Relaxed point defects in RbCuPdSe5 (P21/m)

Each is one defect in a periodic cell, named by the atoms that it adds and removes. Nearby atoms may have rearranged, and its site needn't be the most stable one. Unless it was free, the lattice is the bulk crystal's, which may come from another functional.

Rb in place of one Cu atom (Cu5Pd6Rb7Se30, charge -2), relaxed in r2SCAN+rVV10:
48
Lattice="6.2611 7.274 0.0358 4.2549 0 8.8177 8.2674 -7.274 -8.7461" pbc="T T T"
Cu 11.961 -1.756 -8.049
Se 13.098 0.104 -7.245
Se 8.98 -1.682 -5.326
Rb 8.706 -5.563 -4.84
Rb 12.006 -1.941 -4.117
Rb 5.623 -1.664 -4.081
Se 11.889 -5.5 -3.511
Se 11.871 1.868 -3.202
Se 7.482 -3.519 -2.04
Se 13.805 -0.2 -1.95
Se 14.143 -3.672 -1.95
Se 7.786 -0.002 -1.87
Se 7.969 3.673 -1.848
Se 9.274 -1.877 -1.522
Se 15.596 -1.771 -1.522
Se 3.452 -1.97 -1.431
Se 11.465 -5.681 -1.161
Se 5.043 1.882 -1.2
Se 11.172 1.73 -0.888
Cu 8.747 1.789 -0.69
Pd 0.336 -0.119 -0.161
Pd 12.64 -3.839 -0.005
Pd 6.184 0.041 -0.013
Pd 6.305 3.629 -0.018
Pd 12.315 -0.188 0.073
Pd 12.278 3.715 0.063
Rb 14.851 1.799 0.345
Cu 9.776 -1.777 0.778
Cu 3.691 -1.852 0.916
Se 13.767 -1.858 1.194
Se 7.351 -1.8 1.161
Se 7.553 5.351 1.232
Se 2.978 1.835 1.397
Se 9.217 1.826 1.64
Se 11.054 -3.443 1.807
Se 4.6 3.626 1.763
Se 4.597 0.089 1.888
Se 10.787 0.009 1.987
Se 10.866 3.568 2.09
Se 9.596 -4.707 3.136
Se 6.753 -1.771 3.439
Se 7.022 5.317 3.525
Rb 6.728 1.828 3.929
Rb 12.918 1.752 4.13
Rb 9.984 5.534 5.012
Se 9.807 1.923 5.325
Se 6.202 -0.166 6.775
Cu 6.85 1.784 7.909

Rb in place of one Cu atom (Cu5Pd6Rb7Se30, charge -4), loosely relaxed in r2SCAN+rVV10:
48
Lattice="6.2611 7.274 0.0358 4.2549 0 8.8177 8.2674 -7.274 -8.7461" pbc="T T T"
Cu 11.98 -1.791 -8.037
Se 13.024 0.151 -7.325
Se 9.024 -1.715 -5.286
Rb 8.663 -5.513 -4.917
Rb 12.055 -1.895 -4.131
Rb 5.626 -1.591 -4.111
Se 11.78 -5.412 -3.563
Se 11.907 1.806 -3.195
Se 7.476 -3.487 -2.22
Se 13.903 -0.249 -1.956
Se 14.162 -3.706 -1.918
Se 7.849 -0.007 -1.835
Se 8.113 3.641 -1.783
Se 9.328 -1.887 -1.591
Se 15.665 -1.849 -1.508
Se 3.72 -2.106 -1.366
Se 11.403 -5.663 -1.2
Se 5.11 1.848 -1.203
Se 11.35 1.635 -0.85
Cu 8.99 1.722 -0.795
Pd 5.773 -3.165 -0.205
Pd 0.297 -0.115 -0.217
Pd 12.637 -3.873 0.011
Pd 12.352 -0.372 0.038
Pd 6.194 -0.048 -0.014
Pd 6.366 3.629 -0.023
Rb 14.686 1.974 0.311
Cu 9.839 -1.741 0.706
Cu 3.699 -1.825 0.974
Se 13.821 -1.966 1.238
Se 7.455 -1.812 1.206
Se 7.577 5.404 1.187
Se 3.017 1.834 1.386
Se 9.243 1.794 1.611
Se 11.024 -3.446 1.802
Se 4.657 3.612 1.766
Se 4.641 0.097 1.935
Se 10.866 0.017 1.975
Se 10.805 3.587 2.17
Se 15.825 2.554 3.174
Se 6.78 -1.744 3.481
Se 7.035 5.402 3.493
Rb 6.728 1.84 3.96
Rb 12.912 1.758 4.172
Rb 10.027 5.554 5.035
Se 9.805 1.966 5.301
Se 6.199 -0.164 6.753
Cu 6.918 1.737 7.886

Rb in place of one Cu atom (Cu5Pd6Rb7Se30, charge -1, atomic moments summing to 0.7 μB), loosely relaxed in r2SCAN+rVV10:
48
Lattice="6.2611 7.274 0.0358 4.2549 0 8.8177 8.2674 -7.274 -8.7461" pbc="T T T"
Cu 11.884 -1.729 -8.024
Se 13.113 -0.043 -7.016
Se 11.783 2.146 -5.802
Se 8.978 -1.634 -5.34
Rb 8.799 -5.518 -4.757
Rb 11.986 -2.022 -4.061
Rb 5.642 -1.709 -4.107
Se 11.957 -5.549 -3.477
Se 11.881 1.907 -3.249
Se 7.534 -3.464 -2.011
Se 13.791 -0.176 -2.004
Se 14.177 -3.641 -1.913
Se 7.772 0.009 -1.877
Se 7.943 3.697 -1.837
Se 9.289 -1.848 -1.531
Se 15.596 -1.723 -1.529
Se 3.398 -1.92 -1.426
Se 11.473 -5.587 -1.174
Se 5.046 1.88 -1.193
Se 11.144 1.766 -0.946
Cu 8.73 1.804 -0.71
Pd 0.255 -0.044 -0.075
Pd 12.657 -3.782 0.016
Pd 12.296 -0.156 0.01
Pd 6.183 0.047 -0.004
Pd 6.282 3.642 -0.006
Pd 12.281 3.716 0.033
Rb 14.864 1.779 0.263
Cu 9.754 -1.786 0.792
Cu 3.678 -1.837 0.919
Se 7.34 -1.81 1.149
Se 13.721 -1.809 1.179
Se 7.533 5.371 1.235
Se 2.975 1.839 1.409
Se 9.201 1.817 1.612
Se 11.026 -3.475 1.82
Se 4.57 3.647 1.762
Se 10.79 0.019 1.94
Se 4.595 0.096 1.893
Se 10.851 3.559 2.048
Se 6.778 -1.825 3.435
Se 7.014 5.303 3.524
Rb 6.759 1.802 3.938
Rb 12.956 1.815 4.099
Rb 10.004 5.493 4.977
Se 9.832 1.905 5.341
Se 6.105 -0.14 6.844
Cu 6.864 1.798 7.919

Rb in place of one Cu atom (Cu5Pd6Rb7Se30, charge -3, atomic moments summing to 0.8 μB), relaxed in r2SCAN+rVV10:
48
Lattice="6.2611 7.274 0.0358 4.2549 0 8.8177 8.2674 -7.274 -8.7461" pbc="T T T"
Cu 11.975 -1.754 -8.024
Se 13.092 0.138 -7.275
Se 9.022 -1.716 -5.285
Rb 8.705 -5.515 -4.872
Rb 12.051 -1.93 -4.11
Rb 5.62 -1.617 -4.112
Se 11.878 -5.473 -3.529
Se 11.888 1.825 -3.225
Se 7.451 -3.531 -2.162
Se 13.878 -0.224 -1.958
Se 14.189 -3.682 -1.934
Se 7.795 -0.008 -1.884
Se 8.048 3.667 -1.824
Se 9.281 -1.882 -1.596
Se 15.658 -1.793 -1.507
Se 3.569 -2.003 -1.39
Se 11.473 -5.676 -1.169
Se 5.09 1.887 -1.208
Se 11.236 1.661 -0.906
Cu 8.845 1.752 -0.755
Pd 0.352 -0.119 -0.172
Pd 5.915 -3.458 -0.082
Pd 12.68 -3.849 0.003
Pd 6.189 0.009 -0.029
Pd 6.349 3.642 -0.018
Pd 12.355 -0.261 0.056
Rb 14.807 1.892 0.306
Cu 9.801 -1.771 0.693
Cu 3.721 -1.845 0.95
Se 13.809 -1.892 1.23
Se 7.398 -1.805 1.151
Se 7.588 5.374 1.236
Se 3.013 1.841 1.4
Se 9.226 1.803 1.606
Se 11.052 -3.428 1.774
Se 4.642 3.631 1.764
Se 4.64 0.096 1.91
Se 10.806 0 1.952
Se 10.856 3.565 2.118
Se 9.598 -4.693 3.122
Se 6.77 -1.767 3.434
Se 7.051 5.365 3.533
Rb 6.749 1.838 3.939
Rb 12.925 1.732 4.123
Rb 10.033 5.548 5.018
Se 9.823 1.972 5.305
Se 6.242 -0.173 6.786
Cu 6.911 1.772 7.903

Rb in place of one Pd atom (Cu6Pd5Rb7Se30, charge +1, atomic moments summing to 1.4 μB), relaxed in r2SCAN+rVV10:
48
Lattice="6.2611 7.274 0.0358 4.2549 0 8.8177 8.2674 -7.274 -8.7461" pbc="T T T"
Cu 11.727 -1.765 -7.695
Se 12.248 0.117 -6.407
Se 8.72 -1.926 -5.25
Rb 8.882 -5.368 -4.771
Rb 5.577 -1.69 -3.995
Rb 11.831 -2.04 -3.81
Se 12.139 -5.722 -3.407
Se 12.024 1.711 -3.318
Se 7.747 -3.53 -1.905
Se 14.06 -0.139 -1.878
Se 7.847 -0.038 -1.853
Se 14.199 -3.621 -1.738
Se 7.976 3.733 -1.747
Se 11.016 -4.87 -1.557
Se 9.411 -1.801 -1.417
Se 3.483 -1.96 -1.298
Se 15.73 -1.806 -1.243
Se 5.19 1.907 -1.201
Se 11.341 1.798 -1.078
Cu 15.008 1.778 -0.922
Cu 8.895 1.786 -0.794
Pd 6.264 -3.633 0.035
Pd 12.389 -3.536 -0.045
Pd 6.29 0.054 0.04
Pd 12.501 -0.048 0.069
Pd 6.402 3.543 0.152
Cu 9.893 -1.779 0.899
Cu 3.782 -1.773 1.029
Se 7.449 -1.792 1.185
Se 13.601 -1.901 1.309
Se 3.061 1.81 1.351
Se 15.308 1.965 1.403
Se 9.377 1.807 1.522
Se 7.77 4.888 1.657
Se 4.592 3.625 1.845
Se 10.814 -3.726 1.852
Se 10.941 0.044 1.96
Se 4.73 0.143 1.986
Se 11.042 3.536 2.012
Se 6.767 -1.707 3.425
Se 6.651 5.73 3.513
Rb 6.959 2.048 3.917
Rb 13.212 1.697 4.102
Rb 9.907 5.375 4.876
Se 10.07 1.934 5.357
Se 6.546 -0.111 6.514
Cu 7.064 1.769 7.804
Rb 4.252 0.003 8.809

Rb in place of one Pd atom (Cu6Pd5Rb7Se30, charge +3), relaxed in r2SCAN+rVV10:
48
Lattice="6.2611 7.274 0.0358 4.2549 0 8.8177 8.2674 -7.274 -8.7461" pbc="T T T"
Cu 11.669 -1.79 -7.78
Se 12.464 0.001 -6.514
Se 14.689 -1.274 -5.534
Se 8.711 -1.83 -5.266
Rb 8.928 -5.248 -4.788
Rb 5.566 -1.647 -3.997
Rb 11.81 -2.077 -3.84
Se 12.051 1.753 -3.322
Se 12.006 -5.671 -3.235
Se 7.787 -3.509 -1.927
Se 7.907 -0.059 -1.857
Se 14.013 -0.106 -1.904
Se 7.921 3.712 -1.761
Se 14.059 -3.652 -1.742
Se 9.471 -1.809 -1.387
Se 3.508 -2.054 -1.291
Se 15.629 -1.859 -1.311
Se 11.019 -5.147 -1.209
Se 5.188 1.877 -1.237
Se 11.335 1.784 -1.094
Cu 8.861 1.791 -0.751
Cu 14.917 1.836 -0.824
Pd 12.272 -3.487 0.007
Pd 12.463 -0.064 0.046
Pd 6.291 0.015 -0.014
Pd 12.643 3.532 0.098
Pd 6.43 3.404 0.196
Cu 9.902 -1.808 0.935
Cu 3.667 -1.767 1.036
Se 7.46 -1.8 1.182
Se 13.581 -1.872 1.301
Se 3.009 1.757 1.282
Se 9.391 1.795 1.541
Se 15.312 1.917 1.496
Se 4.511 3.573 1.76
Se 7.764 4.756 1.776
Se 4.703 0.126 1.911
Se 11.036 3.561 1.944
Se 10.757 -3.746 1.962
Se 10.964 0.046 1.975
Se 6.732 -1.719 3.401
Rb 6.852 2.037 3.916
Rb 13.199 1.758 4.135
Rb 9.811 5.427 4.783
Se 10.055 1.982 5.333
Se 6.789 -0.187 6.417
Cu 7.04 1.754 7.726
Rb 10.578 6.771 8.482

Rb in place of one Pd atom (Cu6Pd5Rb7Se30, charge -1), loosely relaxed in r2SCAN+rVV10:
48
Lattice="6.2611 7.274 0.0358 4.2549 0 8.8177 8.2674 -7.274 -8.7461" pbc="T T T"
Cu 11.747 -1.755 -7.651
Se 12.378 0.109 -6.381
Se 8.763 -1.905 -5.192
Rb 8.887 -5.414 -4.764
Rb 5.606 -1.686 -3.989
Rb 11.867 -2.091 -3.79
Se 12.134 -5.655 -3.446
Se 11.988 1.719 -3.329
Se 7.728 -3.525 -1.921
Se 14.081 -0.136 -1.837
Se 7.872 -0.033 -1.84
Se 7.981 3.742 -1.783
Se 14.191 -3.617 -1.696
Se 11.014 -4.78 -1.538
Se 9.422 -1.829 -1.432
Se 3.484 -1.948 -1.331
Se 15.741 -1.793 -1.207
Se 5.176 1.884 -1.23
Se 11.34 1.801 -1.073
Cu 14.971 1.81 -0.867
Cu 8.901 1.811 -0.793
Pd 12.441 -3.562 0.036
Pd 6.281 0.037 0.019
Pd 12.507 -0.034 0.093
Pd 6.355 3.57 0.078
Pd 12.522 3.636 0.072
Cu 9.886 -1.809 0.896
Cu 3.82 -1.801 0.979
Se 7.447 -1.803 1.178
Se 3.042 1.789 1.328
Se 13.617 -1.873 1.35
Se 15.321 1.935 1.445
Se 9.361 1.836 1.535
Se 7.76 4.842 1.631
Se 4.598 3.61 1.806
Se 10.807 -3.737 1.891
Se 10.909 0.037 1.946
Se 4.713 0.141 1.952
Se 11.054 3.528 2.03
Se 6.805 -1.724 3.435
Se 6.639 5.671 3.556
Rb 6.922 2.108 3.904
Rb 13.18 1.699 4.097
Rb 9.899 5.429 4.854
Se 10.028 1.931 5.312
Se 6.489 -0.109 6.48
Cu 7.045 1.757 7.78
Rb 10.486 7.253 8.775

Rb in place of one Pd atom (Cu6Pd5Rb7Se30, charge -3, atomic moments summing to 1.4 μB), loosely relaxed in r2SCAN+rVV10:
48
Lattice="6.2611 7.274 0.0358 4.2549 0 8.8177 8.2674 -7.274 -8.7461" pbc="T T T"
Cu 11.841 -1.693 -7.645
Se 12.373 0.185 -6.326
Se 8.839 -1.871 -5.237
Rb 8.843 -5.347 -4.776
Rb 5.653 -1.711 -4.01
Rb 11.954 -2.139 -3.816
Se 12.015 -5.762 -3.499
Se 11.948 1.664 -3.366
Se 7.728 -3.514 -1.914
Se 14.185 -0.151 -1.808
Se 7.839 -0.007 -1.835
Se 8.004 3.705 -1.78
Se 14.144 -3.678 -1.703
Se 10.996 -4.779 -1.587
Se 9.415 -1.802 -1.462
Se 3.504 -1.979 -1.345
Se 16.043 -1.526 -1.184
Se 5.102 1.914 -1.166
Se 11.356 1.781 -1.085
Cu 15.003 1.833 -0.87
Cu 8.912 1.796 -0.758
Pd 12.42 -3.599 0.021
Pd 6.25 0.074 0.045
Pd 12.536 -0.073 0.062
Pd 6.371 3.608 0.095
Pd 12.521 3.635 0.068
Cu 9.873 -1.792 0.861
Cu 3.789 -1.83 0.984
Se 7.425 -1.785 1.185
Se 13.693 -1.901 1.279
Se 2.741 1.525 1.291
Se 15.301 1.972 1.459
Se 9.365 1.803 1.566
Se 7.788 4.8 1.699
Se 4.642 3.677 1.812
Se 10.782 -3.694 1.892
Se 10.944 0.011 1.94
Se 4.603 0.156 1.916
Se 11.056 3.511 2.018
Se 6.84 -1.668 3.468
Se 6.756 5.784 3.605
Rb 6.832 2.153 3.927
Rb 13.135 1.728 4.115
Rb 9.941 5.369 4.873
Se 9.953 1.895 5.349
Se 6.473 -0.185 6.426
Cu 6.957 1.699 7.754
Rb 4.262 -0.002 8.791

Rb in place of one Pd atom (Cu6Pd5Rb7Se30, charge +2, atomic moments summing to 0.7 μB), loosely relaxed in r2SCAN+rVV10:
48
Lattice="6.2611 7.274 0.0358 4.2549 0 8.8177 8.2674 -7.274 -8.7461" pbc="T T T"
Cu 11.701 -1.775 -7.762
Se 12.51 0.048 -6.543
Se 14.767 -1.388 -5.42
Se 8.718 -1.858 -5.259
Rb 8.883 -5.302 -4.819
Rb 5.558 -1.632 -3.997
Rb 11.815 -2.027 -3.853
Se 12.003 1.782 -3.341
Se 11.969 -5.646 -3.247
Se 7.777 -3.505 -1.968
Se 14.022 -0.104 -1.893
Se 7.905 -0.045 -1.867
Se 7.927 3.735 -1.762
Se 14.055 -3.631 -1.737
Se 9.463 -1.809 -1.41
Se 3.496 -2.016 -1.275
Se 15.634 -1.835 -1.302
Se 11.028 -5.171 -1.183
Se 5.176 1.89 -1.24
Se 11.317 1.772 -1.1
Cu 14.906 1.862 -0.838
Cu 8.839 1.808 -0.739
Rb 6.402 6.783 -0.254
Pd 12.27 -3.485 0.02
Pd 12.461 -0.071 0.041
Pd 6.279 0.021 -0.031
Pd 12.605 3.551 0.045
Pd 6.422 3.42 0.185
Cu 9.892 -1.812 0.913
Cu 3.695 -1.807 1.06
Se 7.449 -1.809 1.144
Se 13.595 -1.872 1.306
Se 3.017 1.762 1.281
Se 15.314 1.891 1.491
Se 9.396 1.782 1.551
Se 4.525 3.581 1.775
Se 7.797 4.668 1.816
Se 4.703 0.118 1.902
Se 10.73 -3.736 1.962
Se 10.959 0.023 1.967
Se 11.078 3.521 1.957
Se 6.752 -1.739 3.376
Rb 6.833 2.028 3.916
Rb 13.172 1.757 4.121
Rb 9.83 5.443 4.791
Se 10.03 1.99 5.32
Se 6.765 -0.158 6.407
Cu 7.023 1.771 7.732

Rb in place of one Se atom (Cu6Pd6Rb7Se29, charge +1), relaxed in r2SCAN+rVV10:
48
Lattice="6.2611 7.274 0.0358 4.2549 0 8.8177 8.2674 -7.274 -8.7461" pbc="T T T"
Pd 14.472 -0.06 -8.579
Cu 11.797 -1.827 -7.828
Se 12.782 0.036 -6.818
Se 8.864 -1.897 -5.182
Rb 8.648 -5.521 -4.871
Rb 12.033 -5.308 -4.148
Rb 5.671 -1.809 -3.871
Rb 11.913 -1.418 -3.797
Se 11.952 1.975 -3.386
Se 7.966 -3.574 -1.778
Se 7.918 -0.082 -1.789
Se 7.913 3.673 -1.789
Se 14.042 -3.586 -1.71
Se 14.19 -0.006 -1.73
Se 3.17 -1.786 -1.397
Se 9.537 -1.803 -1.269
Se 15.703 -1.83 -1.342
Se 5.111 1.791 -1.202
Se 11.506 -5.482 -1.071
Se 11.408 1.857 -1.111
Cu 9.111 -5.437 -0.924
Cu 8.98 1.798 -0.897
Pd 6.263 3.597 0.041
Pd 6.296 -3.601 0.056
Pd 6.272 0.003 0.061
Pd 12.552 0.03 0.117
Pd 12.479 -3.617 0.2
Cu 9.805 5.451 0.964
Cu 9.878 -1.79 1.064
Se 7.438 -1.787 1.285
Se 13.651 -1.815 1.344
Se 2.963 1.798 1.331
Se 7.383 5.398 1.31
Se 9.344 1.823 1.434
Se 15.488 1.824 1.505
Se 4.576 3.567 1.831
Se 4.587 0.055 1.888
Se 10.899 3.604 1.913
Se 10.825 -3.709 2.015
Se 10.929 0.089 1.977
Se 6.761 -1.772 3.543
Se 6.78 5.356 3.596
Rb 7.099 1.737 3.9
Rb 13.136 1.842 4.033
Rb 9.904 5.128 4.929
Se 10.058 1.712 5.375
Se 5.742 -0.056 7.027
Cu 6.936 1.802 7.798

Rb in place of one Se atom (Cu6Pd6Rb7Se29, charge +3), relaxed in r2SCAN+rVV10:
48
Lattice="6.2611 7.274 0.0358 4.2549 0 8.8177 8.2674 -7.274 -8.7461" pbc="T T T"
Cu 11.816 -1.809 -7.997
Se 12.915 -0.107 -6.784
Se 8.749 -1.749 -5.268
Rb 8.91 -5.775 -5.121
Rb 11.936 -1.967 -4.059
Rb 5.477 -1.417 -3.952
Se 11.823 -5.509 -3.355
Se 12.151 2.85 -2.552
Rb 8.98 -3.792 -2.372
Se 7.828 3.735 -1.961
Se 13.889 0.033 -1.851
Se 13.976 -3.622 -1.807
Se 8.119 0.005 -1.838
Se 15.509 -1.781 -1.476
Se 3.238 -1.866 -1.398
Se 5.107 1.83 -1.315
Se 10.099 -1.144 -1.242
Se 11.386 -5.589 -1.036
Se 10.983 1.871 -0.825
Cu 8.398 1.96 -0.468
Cu 15.45 0.902 -0.409
Pd 6.346 0.025 -0.127
Pd 6.254 3.617 -0.055
Pd 12.198 3.701 0.045
Pd 12.455 -3.686 0.131
Pd 12.253 -0.055 0.064
Pd 6.299 7.154 0.084
Se 7.444 -1.862 0.998
Cu 9.919 -1.845 0.975
Cu 9.941 5.369 0.971
Se 7.489 5.34 1.225
Se 13.618 -1.839 1.276
Se 3.063 1.772 1.261
Se 4.707 0.076 1.726
Se 15.577 1.747 1.716
Se 9.206 1.778 1.744
Se 4.595 3.565 1.751
Se 10.89 -3.727 2.031
Se 10.869 0.067 2.101
Se 11.003 3.606 2.155
Se 6.745 -1.95 3.248
Se 6.785 5.307 3.454
Rb 6.726 1.777 4.058
Rb 13.331 1.853 4.206
Rb 9.87 5.554 4.872
Se 10.03 1.949 5.264
Se 5.882 -0.134 6.997
Cu 6.92 1.825 7.752

Rb in place of one Se atom (Cu6Pd6Rb7Se29, charge -1), loosely relaxed in r2SCAN+rVV10:
48
Lattice="6.2611 7.274 0.0358 4.2549 0 8.8177 8.2674 -7.274 -8.7461" pbc="T T T"
Pd 14.459 -0.113 -8.497
Cu 11.906 -1.844 -7.979
Se 12.751 0.004 -6.729
Se 8.985 -1.934 -5.367
Rb 8.618 -5.521 -4.86
Rb 11.909 -5.437 -4.08
Rb 5.754 -1.819 -3.928
Rb 11.952 -1.463 -3.765
Se 11.882 1.997 -3.421
Se 13.804 -3.648 -1.966
Se 7.969 -3.562 -1.789
Se 7.903 -0.043 -1.789
Se 14.301 -0.041 -1.81
Se 7.919 3.65 -1.738
Se 16.22 -1.406 -1.48
Se 3.151 -1.774 -1.394
Se 9.534 -1.782 -1.292
Se 5.028 1.819 -1.196
Se 11.44 1.825 -1.12
Se 11.347 -5.645 -1.022
Cu 8.947 -5.421 -0.793
Cu 9.008 1.789 -0.839
Pd 12.358 -3.754 0.04
Pd 6.318 -3.607 0.049
Pd 12.626 -0.042 0.017
Pd 6.244 0.025 0.052
Pd 6.245 3.582 0.08
Cu 9.904 -1.826 1.024
Cu 9.834 5.417 0.966
Se 13.743 -1.941 1.1
Se 7.446 -1.762 1.277
Se 2.931 1.819 1.285
Se 7.405 5.364 1.355
Se 9.392 1.75 1.487
Se 15.454 1.791 1.603
Se 11.045 0.014 1.937
Se 4.557 0.062 1.871
Se 4.548 3.567 1.871
Se 10.936 3.566 1.91
Se 10.8 -3.733 2.019
Se 6.841 -1.752 3.56
Se 6.868 5.374 3.655
Rb 6.974 1.829 3.954
Rb 13.078 1.81 4.07
Rb 10.012 5.085 4.865
Se 9.978 1.686 5.375
Se 5.683 -0.041 7.063
Cu 6.777 1.926 7.779

Rb in place of one Se atom (Cu6Pd6Rb7Se29, charge -3), relaxed in r2SCAN+rVV10:
48
Lattice="6.2611 7.274 0.0358 4.2549 0 8.8177 8.2674 -7.274 -8.7461" pbc="T T T"
Cu 11.672 -1.966 -7.949
Se 12.779 -0.039 -7.225
Rb 8.61 -5.703 -5.347
Se 8.848 -1.969 -5.222
Rb 11.992 -1.666 -4.112
Rb 5.704 -1.655 -3.955
Se 11.564 -5.451 -3.525
Se 11.997 1.976 -3.441
Rb 8.505 -4.026 -2.155
Se 13.828 -3.764 -1.845
Se 14.095 -0.144 -1.835
Se 7.987 0.021 -1.839
Se 8.005 3.705 -1.796
Se 15.508 -2.074 -1.449
Se 9.934 -1.319 -1.399
Se 3.441 -1.895 -1.345
Se 5.084 1.922 -1.246
Se 11.234 -5.714 -1.13
Se 11.547 2.09 -1.032
Cu 9.074 1.893 -0.777
Pd 6.279 0.138 -0.016
Cu 15.369 0.659 0.031
Pd 6.328 3.648 0.031
Pd 6.405 7.095 -0.04
Pd 12.234 -3.782 0.06
Pd 12.56 0.028 0.089
Pd 6.182 -3.45 0.398
Cu 3.824 -1.903 0.942
Cu 9.92 -1.663 0.934
Se 7.511 -1.514 1.229
Se 14.562 2.471 1.243
Se 13.494 -2.008 1.254
Se 7.555 5.402 1.287
Se 3.056 1.809 1.385
Se 9.264 1.754 1.577
Se 10.47 -3.756 1.826
Se 4.62 3.584 1.829
Se 4.695 0.087 1.892
Se 10.99 0.144 2.017
Se 10.705 3.586 2.334
Se 6.868 -1.597 3.542
Se 6.971 5.367 3.585
Rb 6.748 1.865 4.037
Rb 13.138 1.842 4.163
Rb 9.988 5.588 5.051
Se 9.931 2.058 5.297
Se 6.08 -0.113 6.919
Cu 6.895 1.835 7.888

Rb in place of one Se atom (Cu6Pd6Rb7Se29, charge +2, atomic moments summing to 0.8 μB), relaxed in r2SCAN+rVV10:
48
Lattice="6.2611 7.274 0.0358 4.2549 0 8.8177 8.2674 -7.274 -8.7461" pbc="T T T"
Cu 11.815 -1.806 -7.985
Se 12.896 -0.087 -6.786
Se 8.778 -1.753 -5.251
Rb 8.889 -5.754 -5.122
Rb 11.954 -1.965 -4.037
Rb 5.476 -1.419 -3.972
Se 11.814 -5.518 -3.37
Se 12.15 2.845 -2.587
Rb 8.971 -3.794 -2.364
Se 8.013 -0.073 -1.897
Se 7.86 3.718 -1.922
Se 14.006 -3.618 -1.796
Se 13.903 0.036 -1.84
Se 15.534 -1.773 -1.467
Se 3.243 -1.865 -1.387
Se 10.054 -1.136 -1.274
Se 5.102 1.831 -1.302
Se 11.393 -5.579 -1.044
Se 11.017 1.834 -0.837
Cu 8.463 1.886 -0.534
Cu 15.465 0.918 -0.406
Pd 6.314 0.012 -0.114
Pd 6.261 3.602 -0.04
Pd 12.172 3.719 0.019
Pd 12.463 -3.678 0.126
Pd 12.355 -0.007 0.125
Pd 6.288 7.155 0.082
Se 7.434 -1.864 1
Cu 9.902 -1.809 0.971
Cu 9.926 5.374 0.979
Se 7.477 5.342 1.229
Se 13.626 -1.845 1.284
Se 3.056 1.78 1.279
Se 9.208 1.781 1.699
Se 15.57 1.776 1.717
Se 4.685 0.068 1.758
Se 4.588 3.567 1.761
Se 10.882 -3.699 2.013
Se 10.884 0.084 2.103
Se 10.967 3.585 2.124
Se 6.757 -1.948 3.263
Se 6.811 5.32 3.475
Rb 6.72 1.778 4.04
Rb 13.297 1.847 4.216
Rb 9.903 5.529 4.887
Se 9.987 1.952 5.265
Se 5.887 -0.127 6.999
Cu 6.93 1.819 7.762

Rb in place of one Se atom (Cu6Pd6Rb7Se29, charge -2, atomic moments summing to 0.8 μB), relaxed in r2SCAN+rVV10:
48
Lattice="6.2611 7.274 0.0358 4.2549 0 8.8177 8.2674 -7.274 -8.7461" pbc="T T T"
Cu 11.685 -1.987 -7.944
Se 12.735 -0.044 -7.175
Rb 8.612 -5.706 -5.353
Se 8.831 -1.942 -5.231
Rb 11.979 -1.692 -4.099
Rb 5.704 -1.626 -3.944
Se 11.604 -5.497 -3.501
Se 12 2.031 -3.361
Rb 8.572 -4.015 -2.229
Se 13.852 -3.769 -1.838
Se 14.085 -0.163 -1.839
Se 8.002 0.016 -1.813
Se 7.975 3.703 -1.814
Se 15.516 -2.072 -1.446
Se 3.368 -1.865 -1.376
Se 9.948 -1.313 -1.365
Se 5.102 1.881 -1.248
Se 11.237 -5.684 -1.127
Se 11.531 2.052 -0.999
Cu 9.035 1.911 -0.755
Pd 6.285 0.088 -0.003
Cu 15.392 0.603 0.006
Pd 6.313 3.636 0.016
Pd 6.346 7.13 -0.027
Pd 12.26 -3.772 0.061
Pd 12.555 0.008 0.105
Pd 6.281 -3.44 0.383
Cu 3.762 -1.872 0.912
Cu 9.946 -1.631 0.964
Se 14.599 2.499 1.116
Se 13.509 -2.006 1.259
Se 7.527 -1.529 1.294
Se 7.506 5.411 1.266
Se 3.059 1.805 1.377
Se 9.285 1.798 1.592
Se 10.475 -3.742 1.804
Se 4.629 3.564 1.83
Se 4.673 0.076 1.886
Se 11.004 0.175 2.044
Se 10.716 3.638 2.283
Se 6.854 -1.609 3.581
Se 6.941 5.363 3.555
Rb 6.748 1.857 4.04
Rb 13.175 1.872 4.124
Rb 9.956 5.551 5.035
Se 9.941 1.996 5.297
Se 6.018 -0.112 6.951
Cu 6.927 1.822 7.87

Cu in place of one Rb atom (Cu7Pd6Rb5Se30, charge -2), loosely relaxed in r2SCAN+rVV10:
48
Lattice="6.2611 7.274 0.0358 4.2549 0 8.8177 8.2674 -7.274 -8.7461" pbc="T T T"
Cu 11.885 -1.838 -7.827
Se 12.919 0.04 -6.85
Se 8.92 -1.921 -5.238
Cu 7.86 -3.912 -5.049
Rb 11.958 -1.923 -3.832
Rb 5.65 -1.626 -3.842
Se 12.791 2.038 -3.729
Se 11.871 -5.555 -3.492
Se 7.634 -3.754 -1.972
Se 14.223 -3.627 -1.861
Se 14.055 -0.068 -1.848
Se 7.928 -0.074 -1.743
Se 7.898 3.627 -1.739
Se 3.238 -1.877 -1.327
Se 9.56 -1.772 -1.324
Se 15.74 -1.797 -1.344
Se 11.32 -5.516 -1.214
Se 5.078 1.777 -1.158
Se 11.243 1.732 -1.014
Cu 15.1 1.797 -0.868
Cu 8.884 1.784 -0.63
Pd 12.539 -3.696 -0.06
Pd 6.234 -0.049 0.055
Pd 12.496 -0.029 0.133
Pd 12.426 3.549 0.1
Pd 6.242 3.579 0.087
Cu 9.875 -1.747 1.01
Cu 9.875 5.383 1.038
Se 7.434 -1.885 1.211
Se 13.697 -1.872 1.203
Se 7.407 5.407 1.27
Se 15.517 1.744 1.43
Se 2.954 1.759 1.475
Se 10.898 -3.729 1.735
Se 9.266 1.77 1.724
Se 4.604 0.031 1.926
Se 4.576 3.524 1.913
Se 10.939 0.056 2.068
Se 10.885 3.533 2.081
Se 6.84 -1.858 3.521
Se 6.788 5.399 3.527
Rb 6.783 1.769 4.023
Rb 13.383 1.836 4.254
Rb 9.91 5.446 4.915
Se 9.929 1.868 5.368
Se 5.891 -0.115 6.952
Cu 6.884 1.776 7.955
Pd 10.5 7.225 8.833
